Relaxed structures from a DFT study of gaseous LaI3; name: lanthanum triiodide

They can include metastable forms and fragments. An ion may have rearranged or come apart. Learned potentials proposed many of the starting structures.

The neutral form of LaI3 (3 I and 1 La atoms, singlet), relaxed in ωB97X-D3(BJ):
4
pbc="F F F"
La -0.074 -0.004 -0.049
I 1.41 -1.702 -1.879
I 0.076 2.884 -0.319
I -1.412 -1.178 2.246

The cation of LaI3 (3 I and 1 La atoms, charge +1, doublet), relaxed in ωB97X-D3(BJ):
4
pbc="F F F"
La -0.965 -0.498 -0.524
I 1.933 -0.519 -1.054
I 0.301 2.161 -0.62
I -1.27 -1.143 2.198

The anion of LaI3 (3 I and 1 La atoms, charge -1, doublet), relaxed in ωB97X-D3(BJ):
4
pbc="F F F"
La -0.013 0.001 -0.008
I 1.458 -1.746 -1.935
I -0.034 2.967 -0.393
I -1.41 -1.222 2.336
